Relaxed structures: Fm-3m Pt(110) on Pnma ZrPtGe(001)

5 cells of Pt(110) on 2 of ZrPtGe(001), with [001] along [010]; the film is strained by +1.1% and −4.0% in the plane and +2.2% along its normal. The learned potential PET-MAD placed the film on the substrate, for up to three pairs of terminations. DFT then relaxed up to 6 Å on each side of the interface, with the rest of the substrate held and the rest of the film rigid, and the same atoms of each slab alone.

The interface (Ge12Pt57Zr12), relaxed in r2SCAN+rVV10:
81
Lattice="3.9774 0 0 0 13.3531 0 0 0 36" pbc="T T F"
Ge 0.989 1.685 6.573
Pt 0.994 5.768 6.57
Ge 0.989 8.362 6.573
Pt 0.994 12.445 6.57
Zr 2.978 3.507 7.233
Zr 2.978 10.183 7.233
Zr 2.979 0.283 8.127
Zr 2.979 6.96 8.127
Ge 0.992 4.923 8.828
Ge 0.992 11.599 8.828
Pt 0.994 2.354 9.157
Pt 0.994 9.03 9.157
Pt 2.983 4.282 10.163
Pt 2.983 10.959 10.163
Ge 2.983 1.703 10.583
Ge 2.983 8.379 10.583
Zr 0.993 6.505 11.065
Zr 0.993 13.181 11.065
Zr 0.994 3.187 12.111
Zr 0.994 9.845 12.068
Ge 2.983 11.728 12.562
Ge 2.982 5.061 12.669
Pt 2.982 0.945 12.999
Pt 2.982 7.589 12.971
Pt 0.994 12.287 14.111
Ge 0.994 8.2 14.242
Ge 0.994 1.581 14.32
Pt 0.994 5.482 14.454
Zr 2.983 10.116 14.84
Zr 2.983 3.413 15.07
Zr 2.983 0.095 15.862
Zr 2.983 7.001 15.953
Ge 0.994 11.344 16.519
Pt 0.994 8.828 16.58
Pt 0.994 1.9 16.72
Ge 0.994 4.824 17.054
Pt 2.983 3.435 17.924
Pt 2.983 11.443 17.893
Pt 2.983 0.755 18.347
Pt 2.983 6.027 18.28
Pt 2.983 8.691 18.333
Pt 0.995 10.073 19.535
Pt 0.995 2.044 19.623
Pt 0.995 12.715 19.57
Pt 0.995 4.672 19.671
Pt 0.995 7.371 19.677
Pt 2.983 3.335 21.027
Pt 2.983 11.357 20.958
Pt 2.983 0.656 21.103
Pt 2.983 6.027 21.104
Pt 2.983 8.714 21.075
Pt 0.995 10.027 22.442
Pt 0.995 2.003 22.459
Pt 0.995 4.671 22.47
Pt 0.995 7.356 22.488
Pt 0.995 12.672 22.452
Pt 2.983 0.672 23.882
Pt 2.983 3.342 23.882
Pt 2.983 6.013 23.882
Pt 2.983 8.684 23.882
Pt 2.983 11.354 23.882
Pt 0.994 2.005 25.279
Pt 0.994 4.676 25.279
Pt 0.994 7.347 25.279
Pt 0.994 10.017 25.279
Pt 0.994 12.688 25.279
Pt 2.983 0.668 26.692
Pt 2.983 3.339 26.692
Pt 2.983 6.009 26.692
Pt 2.983 8.68 26.692
Pt 2.983 11.351 26.692
Pt 0.997 1.999 28.2
Pt 0.997 4.67 28.2
Pt 0.997 7.34 28.2
Pt 0.997 10.011 28.2
Pt 0.997 12.682 28.2
Pt 2.987 0.662 29.417
Pt 2.987 3.333 29.417
Pt 2.987 6.003 29.417
Pt 2.987 8.674 29.417
Pt 2.987 11.345 29.417

The strained slab of Fm-3m Pt(110) alone (Pt45), relaxed in r2SCAN+rVV10:
45
Lattice="3.9774 0 0 0 13.3531 0 0 0 25.6" pbc="T T F"
Pt 2.988 0.641 7.296
Pt 2.989 3.311 7.296
Pt 2.988 5.982 7.296
Pt 2.989 8.652 7.296
Pt 2.988 11.323 7.296
Pt 0.999 1.977 8.505
Pt 0.999 4.647 8.505
Pt 0.999 7.318 8.506
Pt 0.999 9.989 8.505
Pt 0.999 12.659 8.506
Pt 2.986 0.643 10.006
Pt 2.986 3.314 10.006
Pt 2.986 5.984 10.006
Pt 2.986 8.655 10.006
Pt 2.986 11.326 10.006
Pt 0.997 1.98 11.394
Pt 0.997 4.651 11.393
Pt 0.997 7.322 11.394
Pt 0.997 9.992 11.393
Pt 0.997 12.663 11.394
Pt 2.986 0.647 12.806
Pt 2.986 3.317 12.806
Pt 2.986 5.988 12.806
Pt 2.986 8.659 12.806
Pt 2.986 11.329 12.806
Pt 0.996 1.98 14.202
Pt 0.996 4.651 14.202
Pt 0.996 7.322 14.202
Pt 0.996 9.992 14.202
Pt 0.996 12.663 14.202
Pt 2.985 0.643 15.615
Pt 2.985 3.314 15.615
Pt 2.985 5.984 15.615
Pt 2.985 8.655 15.615
Pt 2.985 11.326 15.615
Pt 1 1.974 17.124
Pt 1 4.645 17.124
Pt 1 7.315 17.124
Pt 1 9.986 17.124
Pt 1 12.657 17.124
Pt 2.989 0.637 18.34
Pt 2.989 3.308 18.34
Pt 2.989 5.978 18.34
Pt 2.989 8.649 18.34
Pt 2.989 11.32 18.34

The interface (Ge12Pt57Zr12), relaxed in r2SCAN+rVV10:
81
Lattice="3.9774 0 0 0 13.3531 0 0 0 38.4" pbc="T T F"
Ge 0.993 1.614 7.453
Ge 0.993 8.29 7.453
Zr 2.977 3.359 8.105
Zr 2.977 10.036 8.105
Zr 2.98 0.261 8.893
Zr 2.98 6.937 8.893
Ge 0.991 5.024 9.187
Ge 0.991 11.701 9.187
Pt 0.995 2.379 9.969
Pt 0.995 9.056 9.969
Pt 2.983 4.326 10.825
Pt 2.983 11.002 10.825
Ge 2.983 1.68 11.294
Ge 2.983 8.357 11.294
Zr 0.993 6.441 11.699
Zr 0.993 13.118 11.699
Zr 0.994 3.157 12.785
Zr 0.994 9.834 12.785
Ge 2.982 5.101 13.238
Ge 2.982 11.773 13.334
Pt 2.98 7.688 13.64
Pt 2.981 0.949 13.704
Pt 0.992 5.588 14.695
Pt 0.993 12.315 15.019
Ge 0.992 1.559 15.069
Ge 0.99 8.047 15.06
Zr 2.978 3.54 15.544
Zr 2.978 10.098 15.582
Zr 2.981 0.446 17.094
Ge 0.987 5.083 17.1
Pt 0.987 8.961 17.229
Pt 0.988 2.465 17.359
Ge 0.989 11.622 17.456
Pt 2.975 4.286 18.34
Zr 2.974 7.296 18.313
Pt 2.975 10.415 18.417
Pt 1.007 0.35 19.011
Pt 0.984 5.814 19.597
Pt 0.983 8.52 19.804
Pt 0.983 3.024 19.892
Pt 0.983 11.256 20.028
Pt 2.971 1.735 21.041
Pt 2.972 7.119 21.074
Pt 2.972 4.421 21.215
Pt 2.972 12.549 21.172
Pt 2.972 9.855 21.287
Pt 0.982 0.502 22.482
Pt 0.982 5.81 22.521
Pt 0.981 3.135 22.624
Pt 0.982 8.486 22.589
Pt 0.982 11.196 22.71
Pt 2.97 1.824 23.976
Pt 2.97 4.499 24.013
Pt 2.97 7.154 23.968
Pt 2.97 9.825 24.045
Pt 2.97 12.53 24.016
Pt 0.981 0.488 25.422
Pt 0.981 3.158 25.422
Pt 0.981 5.829 25.422
Pt 0.981 8.5 25.422
Pt 0.981 11.17 25.422
Pt 2.969 1.821 26.819
Pt 2.969 4.492 26.819
Pt 2.969 7.162 26.819
Pt 2.969 9.833 26.819
Pt 2.969 12.504 26.819
Pt 0.981 0.484 28.232
Pt 0.981 3.155 28.232
Pt 0.981 5.825 28.232
Pt 0.981 8.496 28.232
Pt 0.981 11.167 28.232
Pt 2.972 1.815 29.74
Pt 2.972 4.486 29.74
Pt 2.972 7.156 29.74
Pt 2.972 9.827 29.74
Pt 2.972 12.498 29.74
Pt 0.985 0.478 30.957
Pt 0.985 3.149 30.957
Pt 0.985 5.819 30.957
Pt 0.985 8.49 30.957
Pt 0.985 11.161 30.957

The interface (Ge12Pt57Zr12), relaxed in r2SCAN+rVV10:
81
Lattice="3.9774 0 0 0 13.3531 0 0 0 38.4" pbc="T T F"
Pt 2.984 0.665 7.508
Pt 2.984 7.341 7.508
Ge 0.994 1.848 8.114
Ge 0.994 8.525 8.114
Pt 0.995 5.584 8.311
Pt 0.995 12.261 8.311
Zr 2.984 3.595 8.895
Zr 2.984 10.271 8.895
Zr 2.981 0.109 10.047
Zr 2.981 6.786 10.047
Ge 0.995 4.817 10.618
Ge 0.995 11.493 10.618
Pt 0.998 2.219 10.753
Pt 0.998 8.895 10.753
Pt 2.985 4.268 11.95
Pt 2.985 10.945 11.95
Ge 2.985 1.726 12.337
Ge 2.985 8.402 12.337
Zr 1.017 6.479 12.866
Zr 0.978 13.157 12.867
Zr 0.992 3.11 13.835
Zr 0.995 9.813 13.859
Ge 3.011 5.01 14.376
Ge 2.967 11.696 14.357
Pt 2.937 0.927 14.743
Pt 3.054 7.606 14.793
Pt 1.046 5.658 15.856
Pt 0.97 12.299 15.894
Ge 1.074 8.258 16.137
Ge 0.924 1.615 16.212
Zr 2.9 3.42 16.668
Zr 2.923 10.162 16.681
Zr 2.909 0.162 17.56
Zr 3.25 6.944 17.828
Ge 0.863 4.68 18.225
Ge 0.732 11.36 18.363
Pt 1.053 8.915 18.565
Pt 2.785 3.91 19.415
Pt 2.491 1.302 19.741
Pt 1.582 6.492 19.692
Pt 2.644 11.81 19.654
Pt 3.647 7.916 20.686
Pt 0.54 10.373 20.937
Pt 0.487 2.565 21.029
Pt 0.517 13.207 21.04
Pt 0.162 5.207 21.36
Pt 2.421 11.846 22.442
Pt 2.409 1.167 22.511
Pt 2.271 3.835 22.545
Pt 2.157 6.572 22.512
Pt 2.288 9.203 22.483
Pt 0.337 2.508 23.914
Pt 0.266 7.876 23.855
Pt 0.355 10.541 23.869
Pt 0.371 13.192 23.904
Pt 0.289 5.193 24.005
Pt 2.312 1.18 25.33
Pt 2.312 3.85 25.33
Pt 2.312 6.521 25.33
Pt 2.312 9.192 25.33
Pt 2.312 11.862 25.33
Pt 0.323 2.513 26.726
Pt 0.323 5.184 26.726
Pt 0.323 7.854 26.726
Pt 0.323 10.525 26.726
Pt 0.323 13.196 26.726
Pt 2.312 1.176 28.139
Pt 2.312 3.847 28.139
Pt 2.312 6.517 28.139
Pt 2.312 9.188 28.139
Pt 2.312 11.859 28.139
Pt 0.326 2.507 29.648
Pt 0.326 5.178 29.648
Pt 0.326 7.848 29.648
Pt 0.326 10.519 29.648
Pt 0.326 13.19 29.648
Pt 2.316 1.17 30.864
Pt 2.316 3.841 30.864
Pt 2.316 6.511 30.864
Pt 2.316 9.182 30.864
Pt 2.316 11.853 30.864
